Relaxed point defects in ZnGa4Sb4Te (R3m)

Each is one defect in a periodic cell, named by the atoms that it adds and removes. Nearby atoms may have rearranged, and its site needn't be the most stable one. Unless it was free, the lattice is the bulk crystal's, which may come from another functional.

One Zn vacancy (Ga28Sb28Te7Zn6, charge -2), relaxed in r2SCAN:
69
Lattice="-8.6661 -7.505 0 2.1665 -11.2576 0 0 -2.5017 17.7261" pbc="T T T"
Zn -2.099 -11.324 0.045
Zn -2.201 -3.675 0.047
Zn -4.419 -15.041 0.053
Zn -6.484 -11.177 0.055
Zn -4.377 -7.577 0.054
Zn 0.096 -7.518 0.052
Te -6.493 -16.395 0.921
Te -4.328 -12.517 0.949
Te 0.114 -12.458 0.917
Te -2.136 -8.77 0.938
Te -6.587 -8.701 0.926
Te -4.335 -5.023 0.941
Te -0.001 -4.995 0.947
Ga -6.508 -16.231 3.522
Ga -0.027 -12.514 3.52
Ga -6.482 -8.754 3.529
Ga -4.341 -12.499 3.599
Ga -2.158 -8.761 3.586
Ga -4.352 -5.004 3.589
Ga -0.007 -4.977 3.595
Sb -4.344 -17.521 4.447
Sb 0.021 -10.024 4.441
Sb 0.007 -2.482 4.442
Sb -6.5 -13.761 4.461
Sb -2.164 -13.77 4.46
Sb -4.323 -10.008 4.463
Sb -2.161 -6.263 4.452
Ga -4.342 -17.505 7.112
Ga -2.171 -13.753 7.124
Ga -6.507 -13.749 7.123
Ga -4.337 -10.001 7.127
Ga -0.006 -10 7.108
Ga -2.177 -6.249 7.121
Ga -0.01 -2.49 7.108
Sb -6.497 -18.766 8.023
Sb -4.329 -15.016 8.022
Sb -6.499 -11.259 8.02
Sb -2.157 -11.263 8.025
Sb -4.332 -7.51 8.027
Sb 0.004 -7.512 8.023
Sb -2.159 -3.759 8.023
Ga -6.505 -18.762 10.7
Ga -4.339 -15.007 10.701
Ga -2.165 -11.262 10.706
Ga -6.508 -11.249 10.697
Ga -4.348 -7.507 10.707
Ga -0.005 -7.495 10.703
Ga -2.166 -3.746 10.701
Sb -6.495 -16.27 11.594
Sb -2.159 -16.271 11.589
Sb -4.329 -12.516 11.593
Sb 0.014 -12.52 11.605
Sb -6.501 -8.768 11.608
Sb -2.16 -8.766 11.591
Sb 0.009 -5.008 11.601
Ga -2.175 -16.257 14.275
Ga -6.505 -16.247 14.282
Ga -4.34 -12.503 14.283
Ga 0.077 -12.546 14.296
Ga -6.594 -8.792 14.297
Ga -2.171 -8.752 14.276
Ga -0.013 -4.895 14.29
Sb -4.33 -17.529 15.149
Sb -2.147 -13.761 15.145
Sb -4.341 -10.003 15.15
Sb 0.007 -10.025 15.149
Sb -2.146 -6.254 15.145
Sb -6.514 -13.752 15.152
Sb 0.004 -2.507 15.382

One Zn vacancy (Ga28Sb28Te7Zn6, charge -1, atomic moments summing to 0.6 μB), relaxed in r2SCAN:
69
Lattice="-8.6661 -7.505 0 2.1665 -11.2576 0 0 -2.5017 17.7261" pbc="T T T"
Zn -4.417 -15.037 0.064
Zn -2.102 -11.32 0.063
Zn -6.478 -11.173 0.068
Zn -4.373 -7.575 0.068
Zn 0.094 -7.514 0.065
Zn -2.196 -3.678 0.068
Te -6.495 -16.391 0.929
Te 0.113 -12.455 0.919
Te -2.138 -8.768 0.945
Te -6.588 -8.697 0.932
Te -4.337 -5.02 0.946
Te -4.33 -12.518 0.957
Te 0.005 -4.992 0.954
Ga -6.505 -16.23 3.532
Ga -0.017 -12.508 3.527
Ga -6.48 -8.751 3.536
Ga -4.337 -12.497 3.607
Ga -2.156 -8.76 3.594
Ga -4.347 -5.003 3.595
Ga -0.004 -4.977 3.602
Sb -4.343 -17.518 4.447
Sb 0.021 -10.02 4.445
Sb 0.009 -2.481 4.443
Sb -6.499 -13.759 4.46
Sb -2.161 -13.767 4.456
Sb -4.323 -10.006 4.463
Sb -2.16 -6.262 4.454
Ga -4.34 -17.508 7.109
Ga -6.505 -13.753 7.119
Ga -2.17 -13.755 7.117
Ga -4.337 -10.003 7.123
Ga -0.006 -10.003 7.108
Ga -2.177 -6.252 7.119
Ga -0.009 -2.492 7.106
Sb -6.498 -18.767 8.02
Sb -4.331 -15.017 8.017
Sb -6.502 -11.262 8.015
Sb -2.162 -11.264 8.02
Sb -4.335 -7.512 8.024
Sb 0.001 -7.512 8.018
Sb -2.163 -3.76 8.017
Ga -6.505 -18.77 10.689
Ga -4.339 -15.012 10.688
Ga -6.505 -11.254 10.684
Ga -2.165 -11.265 10.694
Ga -4.345 -7.513 10.696
Ga -0.005 -7.499 10.69
Ga -2.169 -3.751 10.687
Sb -6.502 -16.271 11.587
Sb -2.166 -16.273 11.587
Sb -4.334 -12.516 11.59
Sb 0.006 -12.522 11.604
Sb -6.507 -8.77 11.607
Sb -2.165 -8.766 11.589
Sb 0.001 -5.005 11.595
Ga -6.503 -16.255 14.257
Ga -2.161 -16.271 14.257
Ga 0.077 -12.563 14.278
Ga -4.335 -12.509 14.265
Ga -6.579 -8.8 14.283
Ga -2.16 -8.756 14.258
Ga -0.002 -4.888 14.268
Sb -4.338 -17.52 15.161
Sb -2.158 -13.76 15.16
Sb -6.521 -13.744 15.163
Sb -4.343 -9.996 15.163
Sb 0.002 -10.021 15.16
Sb -2.144 -6.244 15.165
Sb -0.006 -2.492 15.41

One Ga vacancy (Ga27Sb28Te7Zn7, charge -3), relaxed in r2SCAN:
69
Lattice="-8.6661 -7.505 0 2.1665 -11.2576 0 0 -2.5017 17.7261" pbc="T T T"
Zn -6.498 -18.65 0.045
Zn -4.436 -15.064 0.047
Zn 0.104 -7.565 0.046
Zn -6.495 -11.264 0.064
Zn -2.17 -11.263 0.062
Zn -4.329 -7.507 0.064
Zn -2.169 -3.758 0.064
Te -4.328 -12.53 1.006
Te 0.019 -12.507 1
Te -6.506 -8.753 1.001
Te -2.143 -8.758 1.002
Te -4.344 -5.002 1.004
Te 0.008 -5.027 1.004
Te -6.493 -16.268 1.103
Ga -4.483 -12.537 3.732
Ga -0.051 -12.386 3.721
Ga -2.074 -8.833 3.724
Ga -6.501 -8.624 3.724
Ga -4.411 -5.078 3.725
Ga 0.129 -5.028 3.731
Sb -4.587 -17.351 4.378
Sb -6.493 -14.1 4.372
Sb 0.279 -9.862 4.366
Sb -2.129 -6.273 4.446
Sb -2.191 -13.774 4.45
Sb -4.34 -10.002 4.465
Sb -0.015 -2.488 4.452
Ga -4.32 -17.51 7.01
Ga -6.498 -13.724 6.992
Ga -0.026 -10.009 6.994
Ga -2.187 -13.757 7.113
Ga -4.343 -9.996 7.122
Ga -2.144 -6.263 7.11
Ga 0 -2.473 7.113
Sb -6.497 -18.735 7.987
Sb -4.35 -15.025 7.991
Sb -6.5 -11.268 8.006
Sb -2.156 -11.259 8.005
Sb -4.326 -7.497 8.003
Sb 0.044 -7.525 7.984
Sb -2.158 -3.758 7.997
Ga -6.504 -18.754 10.648
Ga -4.339 -15.005 10.65
Ga -0.002 -7.502 10.643
Ga -6.506 -11.252 10.662
Ga -2.179 -11.253 10.664
Ga -4.339 -7.5 10.66
Ga -2.175 -3.745 10.66
Sb -6.492 -16.266 11.571
Sb -2.161 -16.266 11.571
Sb -4.332 -12.519 11.575
Sb 0.006 -12.511 11.567
Sb -6.496 -8.761 11.57
Sb -2.157 -8.76 11.568
Sb 0.004 -5.016 11.566
Ga -6.505 -16.259 14.245
Ga -2.175 -16.252 14.246
Ga -0.001 -12.498 14.244
Ga -6.512 -8.746 14.246
Ga -2.174 -8.75 14.243
Ga -0.005 -4.998 14.243
Ga -4.342 -12.504 14.251
Sb -4.322 -17.515 15.148
Sb 0 -10.009 15.145
Sb 0.005 -2.515 15.145
Sb -6.496 -13.769 15.155
Sb -2.157 -13.764 15.153
Sb -4.33 -10.012 15.154
Sb -2.162 -6.26 15.155

One Ga vacancy (Ga27Sb28Te7Zn7, charge -2, atomic moments summing to 0.6 μB), relaxed in r2SCAN:
69
Lattice="-8.6661 -7.505 0 2.1665 -11.2576 0 0 -2.5017 17.7261" pbc="T T T"
Zn -6.497 -18.63 0.026
Zn -4.443 -15.091 0.038
Zn -2.17 -11.26 0.049
Zn 0.109 -7.584 0.038
Zn -6.498 -11.259 0.052
Zn -4.331 -7.504 0.053
Zn -2.172 -3.76 0.051
Te -4.335 -12.544 0.977
Te 0.026 -12.498 0.977
Te -2.15 -8.761 0.992
Te -6.513 -8.743 0.986
Te -4.346 -5 0.999
Te 0.004 -5.033 0.98
Te -6.501 -16.267 1.133
Ga -4.433 -12.582 3.666
Ga 0.018 -12.381 3.665
Ga -2.099 -8.85 3.692
Ga -6.5 -8.611 3.683
Ga -4.409 -5.06 3.703
Ga 0.067 -5.056 3.673
Sb -4.593 -17.316 4.393
Sb -6.522 -14.049 4.42
Sb 0.261 -9.817 4.393
Sb -2.148 -13.744 4.453
Sb -4.375 -10.029 4.461
Sb -2.166 -6.287 4.454
Sb 0.013 -2.493 4.46
Ga -4.313 -17.509 7.019
Ga -0.013 -9.998 7.026
Ga -6.501 -13.757 7.054
Ga -2.178 -13.75 7.117
Ga -4.34 -10.002 7.123
Ga -2.145 -6.262 7.118
Ga -0.001 -2.473 7.123
Sb -6.488 -18.732 7.998
Sb -4.333 -15.028 8.008
Sb -6.501 -11.271 8.009
Sb -2.154 -11.256 8.009
Sb -4.327 -7.501 8.009
Sb 0.029 -7.525 8.021
Sb -2.158 -3.758 8.007
Ga -6.502 -18.753 10.661
Ga -4.334 -15.002 10.669
Ga -6.504 -11.257 10.672
Ga -2.174 -11.248 10.674
Ga -4.338 -7.501 10.669
Ga -0.004 -7.503 10.679
Ga -2.172 -3.744 10.674
Sb -6.49 -16.266 11.577
Sb -2.159 -16.268 11.574
Sb -4.328 -12.517 11.578
Sb 0.006 -12.51 11.569
Sb -6.495 -8.762 11.567
Sb -2.161 -8.76 11.579
Sb 0.005 -5.013 11.575
Ga -6.505 -16.263 14.25
Ga -2.176 -16.256 14.248
Ga -0.001 -12.498 14.244
Ga -6.509 -8.752 14.241
Ga -2.174 -8.752 14.25
Ga -0.004 -4.998 14.248
Ga -4.34 -12.503 14.253
Sb -4.324 -17.522 15.143
Sb -2.158 -13.767 15.146
Sb -0.002 -10.011 15.144
Sb -2.162 -6.26 15.149
Sb 0.005 -2.512 15.136
Sb -6.495 -13.77 15.15
Sb -4.33 -10.012 15.15

One interstitial Te atom (Ga28Sb28Te8Zn7, charge -2), loosely relaxed in r2SCAN:
71
Lattice="-8.6661 -7.505 0 2.1665 -11.2576 0 0 -2.5017 17.7261" pbc="T T T"
Zn -6.549 -11.268 0.014
Zn -4.367 -15.011 0.06
Zn -4.313 -7.465 0.054
Zn 0.024 -7.511 0.094
Zn -2.181 -3.747 0.055
Te -0.062 -12.407 0.67
Te -6.529 -8.745 0.862
Te -6.474 -16.287 1.045
Te -4.373 -12.486 0.974
Te -2.166 -8.729 1.022
Te -4.347 -4.984 1.018
Te -0.033 -4.99 1.027
Ga 0.783 -11.882 3.078
Ga -7.688 -8.473 3.232
Ga -4.444 -12.271 3.658
Ga -2.137 -8.815 3.722
Ga -4.476 -5.138 3.69
Ga -0.116 -5.02 3.725
Ga -6.252 -16.198 3.793
Te -2.017 -2.722 4.395
Sb -6.463 -13.739 4.478
Sb -4.402 -9.817 4.48
Sb 0.14 -9.797 4.475
Sb -6.483 -6.543 4.532
Sb -2.247 -6.322 4.516
Sb -2.631 -13.935 4.586
Sb -7.527 -10.498 4.861
Ga -4.312 -10.061 7.128
Ga 0.007 -10.073 7.109
Ga -4.327 -17.6 7.19
Ga -6.498 -13.779 7.152
Ga -2.296 -13.849 7.21
Ga -2.181 -6.292 7.169
Ga 0.06 -2.56 7.235
Sb -2.155 -11.327 8.006
Sb 0.007 -7.572 8.015
Sb -2.184 -3.786 8.009
Sb -6.499 -18.824 8.056
Sb -4.404 -15.121 8.119
Sb -4.302 -7.575 8.08
Sb -6.426 -11.331 8.167
Ga -6.504 -18.8 10.712
Ga -2.167 -11.291 10.664
Ga -4.321 -7.537 10.721
Ga -0.003 -7.536 10.681
Ga -2.182 -3.788 10.67
Ga -4.366 -15.083 10.766
Ga -6.464 -11.318 10.783
Sb -6.524 -16.322 11.638
Sb -2.155 -16.31 11.609
Sb -4.299 -12.571 11.614
Sb -0.004 -12.554 11.576
Sb -6.473 -8.793 11.593
Sb -2.146 -8.81 11.592
Sb -0.003 -5.049 11.585
Ga -0.03 -12.5 14.233
Ga -6.469 -8.735 14.237
Ga -0.029 -5.018 14.244
Ga -6.525 -16.277 14.291
Ga -2.181 -16.266 14.27
Ga -4.348 -12.513 14.254
Ga -2.155 -8.773 14.261
Sb 0.018 -2.489 15.017
Sb -6.513 -13.777 15.136
Sb -2.186 -13.763 15.122
Sb -4.331 -17.521 15.173
Sb -4.317 -10.024 15.162
Sb 0.005 -10.038 15.2
Sb -2.175 -6.285 15.163
Zn -6.481 -21.209 17.583
Zn -2.296 -13.665 17.706

One interstitial Te atom (Ga28Sb28Te8Zn7, charge -1, atomic moments summing to 0.5 μB), loosely relaxed in r2SCAN:
71
Lattice="-8.6661 -7.505 0 2.1665 -11.2576 0 0 -2.5017 17.7261" pbc="T T T"
Zn -6.543 -11.261 0
Zn -4.303 -7.437 0.029
Zn -2.178 -3.757 0.039
Zn -4.366 -15.005 0.058
Zn 0.016 -7.499 0.074
Te -0.07 -12.41 0.628
Te -6.51 -8.731 0.839
Te -6.488 -16.268 1.033
Te -4.366 -12.476 0.965
Te -2.175 -8.725 1.005
Te -4.349 -4.97 1.019
Te -0.02 -4.982 1.02
Ga 0.779 -11.908 3.018
Ga -7.669 -8.388 3.171
Ga -4.37 -12.241 3.621
Ga -2.181 -8.799 3.691
Ga -4.482 -5.137 3.682
Ga -0.072 -5.038 3.699
Ga -6.368 -16.159 3.754
Te -2.03 -2.774 4.317
Sb -6.383 -13.692 4.519
Sb 0.076 -9.861 4.464
Sb -4.451 -9.812 4.502
Sb -6.554 -6.453 4.537
Sb -2.233 -6.314 4.518
Sb -2.635 -13.934 4.633
Sb -7.662 -10.407 4.835
Ga -4.302 -10.077 7.141
Ga 0.013 -10.097 7.116
Ga -4.323 -17.61 7.204
Ga -6.471 -13.797 7.192
Ga -2.172 -6.314 7.177
Ga -2.273 -13.861 7.26
Ga 0.114 -2.629 7.347
Sb -2.148 -11.338 8.028
Sb 0.022 -7.59 8.012
Sb -2.166 -3.82 8.039
Sb -6.486 -18.855 8.054
Sb -4.301 -7.592 8.075
Sb -4.381 -15.142 8.152
Sb -6.378 -11.363 8.224
Ga -6.508 -18.816 10.714
Ga -2.17 -11.296 10.686
Ga -4.318 -7.539 10.722
Ga 0.005 -7.546 10.683
Ga -2.179 -3.796 10.702
Ga -4.36 -15.09 10.794
Ga -6.465 -11.316 10.838
Sb -6.522 -16.337 11.631
Sb -2.153 -16.32 11.624
Sb -4.297 -12.578 11.626
Sb -0.006 -12.558 11.578
Sb -6.471 -8.786 11.595
Sb -2.144 -8.811 11.584
Sb -0.002 -5.062 11.591
Ga -0.029 -12.498 14.232
Ga -2.159 -8.77 14.25
Ga -6.471 -8.723 14.24
Ga -0.028 -5.015 14.249
Ga -6.531 -16.279 14.286
Ga -2.179 -16.272 14.284
Ga -4.349 -12.508 14.26
Sb 0.019 -2.482 15.012
Sb -6.512 -13.778 15.127
Sb -2.186 -13.762 15.103
Sb -4.319 -10.014 15.147
Sb -4.338 -17.514 15.175
Sb -0.004 -10.034 15.186
Sb -2.171 -6.291 15.156
Zn -6.479 -21.202 17.576
Zn -2.303 -13.655 17.676

One interstitial Sb atom (Ga28Sb29Te7Zn7, charge +1), relaxed in r2SCAN:
71
Lattice="-8.6661 -7.505 0 2.1665 -11.2576 0 0 -2.5017 17.7261" pbc="T T T"
Zn -4.417 -15.004 0.031
Zn -6.559 -11.217 0.047
Zn -4.379 -7.477 0.006
Zn -0.045 -7.462 0.025
Zn 2.115 -11.216 0.205
Zn -2.271 -3.762 0.259
Te -4.375 -12.503 0.949
Te -2.199 -8.726 0.926
Te -6.566 -16.212 1.034
Te -0.069 -12.487 0.986
Te -6.53 -8.738 0.981
Te -0.037 -4.976 0.985
Te -4.452 -5.021 1.057
Ga -4.358 -12.483 3.615
Ga -0.051 -12.494 3.635
Ga -6.53 -8.741 3.648
Ga -2.176 -8.709 3.581
Ga -6.54 -16.224 3.677
Ga -4.401 -4.996 3.702
Ga -0.029 -4.967 3.651
Sb -4.311 -9.98 4.419
Sb -4.381 -17.519 4.52
Sb -2.197 -13.753 4.504
Sb -6.511 -13.733 4.486
Sb -0.03 -10.009 4.456
Sb -2.185 -6.236 4.481
Sb -0.031 -2.483 4.487
Ga -6.481 -13.738 7.139
Ga -4.26 -9.958 7.058
Ga -0.006 -10.03 7.1
Ga -2.173 -6.21 7.146
Ga -0.017 -2.486 7.149
Ga -4.343 -17.508 7.171
Ga -2.156 -13.747 7.167
Sb -6.418 -11.204 7.861
Sb 0.009 -7.538 7.903
Sb -6.498 -18.769 8.018
Sb -4.316 -15.011 8.018
Sb -2.145 -11.253 8.027
Sb -4.312 -7.499 8.004
Sb -2.153 -3.744 8.076
Ga -6.271 -11.179 10.462
Ga 0.056 -7.613 10.519
Ga -6.476 -18.78 10.668
Ga -4.286 -15.005 10.67
Ga -2.101 -11.239 10.695
Ga -4.325 -7.496 10.661
Ga -2.086 -3.787 10.798
Sb 0.285 -5.068 11.104
Sb -6.452 -16.287 11.521
Sb -4.252 -12.51 11.535
Sb -6.465 -8.787 11.521
Sb -2.129 -8.72 11.534
Sb -2.152 -16.295 11.608
Sb 0.059 -12.509 11.607
Ga 0.646 -5.346 13.661
Sb -1.572 -4.269 14.123
Ga -6.618 -16.294 14.163
Ga -4.244 -12.455 14.188
Ga -6.533 -8.852 14.173
Ga -2.289 -8.654 14.184
Ga -2.566 -16.276 14.28
Ga -0.052 -12.275 14.271
Sb -2.152 -13.752 15.115
Sb -4.366 -10.007 15.122
Sb -4.613 -17.631 15.153
Sb -6.247 -13.856 15.167
Sb -0.136 -9.818 15.155
Sb -0.082 -2.236 15.347
Sb -2.749 -6.401 15.45
Zn -2.234 -13.732 17.721

One interstitial Sb atom (Ga28Sb29Te7Zn7, charge +3), relaxed in r2SCAN:
71
Lattice="-8.6661 -7.505 0 2.1665 -11.2576 0 0 -2.5017 17.7261" pbc="T T T"
Zn -4.346 -15.019 0.115
Zn -6.484 -11.253 0.083
Zn -2.164 -11.267 0.084
Zn 2.141 -11.271 0.108
Zn -4.333 -7.498 0.055
Zn -0.015 -7.496 0.124
Zn -2.173 -3.724 0.116
Te -6.514 -16.274 0.992
Te -4.323 -12.52 0.981
Te -0.01 -12.504 0.998
Te -6.493 -8.75 0.962
Te -2.177 -8.768 0.969
Te -4.328 -5.007 0.973
Te 0.008 -4.988 0.975
Ga -4.341 -12.496 3.644
Ga -2.181 -8.759 3.637
Ga -6.503 -8.743 3.631
Ga -4.341 -4.997 3.641
Ga -0.01 -4.987 3.646
Ga -6.517 -16.26 3.656
Ga -0.016 -12.497 3.664
Sb -6.499 -13.762 4.468
Sb -2.176 -13.766 4.466
Sb -4.334 -10.011 4.482
Sb -0.006 -10.011 4.491
Sb -6.498 -6.258 4.477
Sb -2.162 -6.267 4.455
Sb 0.01 -2.496 4.46
Ga -4.339 -17.504 7.136
Ga -6.498 -13.75 7.123
Ga -2.208 -13.732 7.114
Ga -4.343 -9.995 7.142
Ga -0.009 -10 7.147
Ga -2.168 -6.279 7.106
Ga 0.021 -2.472 7.108
Sb -2.165 -3.753 7.854
Sb -6.497 -18.765 8.004
Sb -4.33 -15.019 8.005
Sb -6.5 -11.265 7.992
Sb -2.163 -11.259 8.002
Sb -4.327 -7.503 7.999
Sb 0.014 -7.503 7.993
Ga -2.173 -3.766 10.468
Ga -6.464 -18.756 10.645
Ga -2.215 -11.271 10.642
Ga -6.481 -11.209 10.635
Ga -0.013 -7.552 10.637
Ga -4.304 -7.547 10.643
Ga -4.391 -14.981 10.652
Sb -2.21 -16.297 11.534
Sb -4.352 -12.51 11.544
Sb -2.148 -8.792 11.545
Sb -6.479 -8.748 11.544
Sb 0.054 -5.045 11.519
Sb -6.505 -16.284 11.558
Sb 0.009 -12.478 11.551
Sb -2.165 -3.775 13.41
Ga -6.512 -16.258 14.196
Ga -4.323 -12.42 14.173
Ga -6.463 -8.789 14.177
Ga -2.215 -8.741 14.176
Ga -2.425 -16.358 14.313
Ga 0.008 -12.258 14.316
Ga 0.209 -5.125 14.304
Sb -4.496 -17.624 15.228
Sb -6.308 -13.823 15.198
Sb -2.212 -13.738 15.164
Sb -4.316 -9.986 15.17
Sb -0.016 -9.834 15.238
Sb -2.195 -6.277 15.194
Sb 0.053 -2.509 15.186

One interstitial Sb atom (Ga28Sb29Te7Zn7, charge -1), loosely relaxed in r2SCAN:
71
Lattice="-8.6661 -7.505 0 2.1665 -11.2576 0 0 -2.5017 17.7261" pbc="T T T"
Zn -6.415 -11.383 0.05
Zn 0.003 -7.438 0.018
Te -6.019 -14.672 0.921
Te -3.997 -12.178 0.94
Te -0.054 -12.63 0.954
Te -6.492 -8.864 0.986
Te -2.269 -8.576 0.98
Te -4.344 -5.06 0.967
Te -0.081 -4.905 0.95
Sb 1.331 -9.511 1.288
Ga -4.343 -12.524 3.573
Ga -0.063 -12.535 3.633
Ga -6.526 -8.78 3.644
Ga -2.224 -8.776 3.647
Ga -4.378 -5.022 3.633
Ga -0.037 -5.023 3.598
Ga -6.644 -16.444 3.725
Sb -6.517 -13.853 4.373
Sb -2.204 -13.803 4.497
Sb -4.366 -10.055 4.513
Sb -6.523 -6.295 4.495
Sb -2.192 -6.278 4.489
Sb -0.027 -2.533 4.468
Sb -0.14 -10.1 4.667
Ga -6.546 -13.771 7.053
Ga -0.023 -2.498 7.128
Ga -4.365 -17.525 7.152
Ga -2.216 -13.786 7.164
Ga -4.387 -10.023 7.176
Ga -2.202 -6.266 7.154
Ga -0.123 -10.061 7.288
Sb -6.526 -18.783 8.034
Sb -4.383 -15.033 8.016
Sb -6.537 -11.302 8.023
Sb -4.357 -7.529 8.042
Sb -0.022 -7.531 8.029
Sb -2.17 -3.764 8
Sb -2.255 -11.324 8.122
Ga -6.484 -18.774 10.687
Ga -4.347 -15.019 10.677
Ga -6.503 -11.276 10.689
Ga -4.327 -7.519 10.701
Ga 0 -7.524 10.684
Ga -2.128 -3.755 10.65
Ga -2.195 -11.301 10.767
Sb -2.125 -16.253 11.49
Sb -6.485 -16.29 11.574
Sb -4.349 -12.553 11.615
Sb 0.035 -12.535 11.563
Sb -6.482 -8.786 11.575
Sb -2.151 -8.79 11.582
Sb 0.021 -5.043 11.574
Ga -2.068 -16.24 14.129
Ga -6.445 -16.277 14.247
Ga 0.063 -12.509 14.219
Ga -6.441 -8.776 14.237
Ga -2.117 -8.783 14.247
Ga 0.049 -5.035 14.24
Ga -4.31 -12.542 14.275
Sb -4.191 -17.501 14.992
Sb -2.08 -13.766 15.09
Sb -4.287 -10.043 15.126
Sb 0.068 -10.035 15.14
Sb -2.125 -6.281 15.11
Sb 0.064 -2.543 15.101
Sb -6.453 -13.81 15.164
Zn -3.787 -17.163 17.501
Zn -1.888 -13.479 17.671
Zn -8.593 -10.225 17.682
Zn -4.461 -10.046 17.719
Zn -2.252 -6.322 17.716

One interstitial Sb atom (Ga28Sb29Te7Zn7, charge -3), loosely relaxed in r2SCAN:
71
Lattice="-8.6661 -7.505 0 2.1665 -11.2576 0 0 -2.5017 17.7261" pbc="T T T"
Zn -2.307 -11.191 0.039
Zn -2.261 -3.62 0.035
Zn 1.805 -10.976 0.096
Te -6.715 -15.841 0.733
Te -4.32 -12.588 1.03
Te -0.183 -12.422 1.033
Te -2.098 -8.704 1.015
Te -4.3 -4.997 1.008
Te -0.094 -4.798 1.025
Sb -7.062 -7.386 1.768
Ga -6.421 -16.621 3.368
Ga -4.419 -12.55 3.714
Ga -0.066 -12.504 3.71
Ga -2.232 -8.772 3.693
Ga 0.052 -5.07 3.7
Ga -4.375 -5.025 3.729
Ga -6.624 -8.709 3.889
Sb -6.484 -13.992 4.427
Sb -2.204 -13.77 4.543
Sb -4.415 -10.024 4.507
Sb -0.023 -9.991 4.504
Sb -2.165 -6.26 4.522
Sb -0.07 -2.567 4.579
Sb -4.269 -17.467 4.839
Ga -6.492 -13.772 7.068
Ga -2.175 -13.758 7.197
Ga -4.358 -10.002 7.162
Ga -0.011 -10.017 7.157
Ga -2.182 -6.261 7.18
Ga -0.043 -2.535 7.197
Ga -4.302 -17.442 7.411
Sb -6.506 -11.287 8.033
Sb 0.03 -7.498 8.007
Sb -6.502 -18.791 8.052
Sb -4.338 -14.934 8.149
Sb -2.175 -11.253 8.064
Sb -4.31 -7.527 8.128
Sb -2.182 -3.776 8.109
Ga -6.53 -18.815 10.688
Ga -6.511 -11.26 10.704
Ga -2.182 -11.256 10.717
Ga 0.049 -7.462 10.653
Ga -4.336 -14.955 10.778
Ga -4.328 -7.525 10.762
Ga -2.184 -3.754 10.762
Sb -6.484 -16.31 11.522
Sb -2.09 -8.725 11.508
Sb -2.172 -16.267 11.616
Sb -0.022 -12.513 11.638
Sb -6.509 -8.774 11.621
Sb 0.011 -5.001 11.635
Sb -4.339 -12.474 11.654
Ga -2.089 -8.662 14.105
Ga -6.482 -16.345 14.153
Ga -2.165 -16.239 14.259
Ga -4.358 -12.475 14.308
Ga -0.005 -12.507 14.299
Ga -6.494 -8.769 14.294
Ga 0.006 -4.974 14.316
Sb -6.502 -13.894 15.045
Sb -4.19 -9.91 15.01
Sb -4.297 -17.521 15.122
Sb -0.017 -9.962 15.076
Sb -2.185 -13.748 15.168
Sb -2.157 -6.23 15.151
Sb -0.005 -2.482 15.237
Te -6.086 -11.595 17.513
Zn -4.075 -9.922 17.605
Zn -0.199 -9.678 17.645
Zn -4.319 -17.557 17.722
Zn -6.483 -14.14 17.657

One interstitial Sb atom (Ga28Sb29Te7Zn7, charge +2, atomic moments summing to 0.5 μB), loosely relaxed in r2SCAN:
71
Lattice="-8.6661 -7.505 0 2.1665 -11.2576 0 0 -2.5017 17.7261" pbc="T T T"
Zn -4.338 -7.498 0.03
Zn -4.361 -15.024 0.08
Zn -6.475 -11.251 0.067
Zn -2.172 -11.268 0.069
Zn 2.142 -11.282 0.094
Zn -0.014 -7.487 0.087
Zn -2.179 -3.735 0.136
Te -6.523 -16.277 0.982
Te -4.323 -12.529 0.981
Te -0.013 -12.505 0.985
Te -6.493 -8.753 0.961
Te -2.175 -8.755 0.953
Te -4.345 -5.01 0.972
Te 0.013 -4.983 0.973
Ga -6.524 -16.254 3.646
Ga -4.342 -12.5 3.643
Ga -6.512 -8.744 3.633
Ga -2.184 -8.746 3.619
Ga -4.354 -4.994 3.643
Ga -0.011 -4.977 3.641
Ga -0.024 -12.492 3.653
Sb -4.344 -17.516 4.481
Sb -6.505 -13.757 4.468
Sb -2.174 -13.765 4.486
Sb -4.333 -10.009 4.466
Sb -0.013 -10.006 4.482
Sb -2.166 -6.254 4.457
Sb -0.004 -2.491 4.474
Ga -4.346 -17.506 7.144
Ga -6.51 -13.749 7.12
Ga -2.175 -13.75 7.142
Ga -4.335 -10.001 7.124
Ga -0.012 -10.003 7.137
Ga -2.175 -6.25 7.117
Ga -0.009 -2.486 7.129
Sb -6.504 -18.769 8.008
Sb -4.336 -15.01 7.994
Sb -6.498 -11.257 7.969
Sb -2.161 -11.262 8.005
Sb -4.326 -7.511 7.985
Sb 0.003 -7.509 7.979
Sb -2.162 -3.76 7.983
Ga -4.367 -15.008 10.64
Ga -6.469 -11.248 10.61
Ga -4.329 -7.534 10.627
Ga 0.01 -7.54 10.622
Ga -2.156 -3.777 10.644
Ga -6.482 -18.764 10.656
Ga -2.177 -11.255 10.651
Sb -6.497 -16.283 11.543
Sb -2.217 -16.307 11.534
Sb -4.324 -12.516 11.509
Sb -6.481 -8.776 11.503
Sb -2.151 -8.76 11.512
Sb 0.09 -5.062 11.522
Sb 0.015 -12.482 11.573
Sb -2.127 -3.803 13.727
Ga -4.318 -12.396 14.133
Ga -6.448 -8.797 14.131
Ga -2.215 -8.716 14.144
Ga -6.509 -16.247 14.18
Ga -2.48 -16.363 14.263
Ga 0 -12.234 14.307
Ga 0.249 -5.178 14.274
Sb -4.311 -9.964 15.144
Sb -4.526 -17.64 15.203
Sb -6.26 -13.814 15.188
Sb -2.233 -13.721 15.168
Sb -8.592 -9.995 15.191
Sb -0.021 -9.808 15.21
Sb -2.229 -6.289 15.231
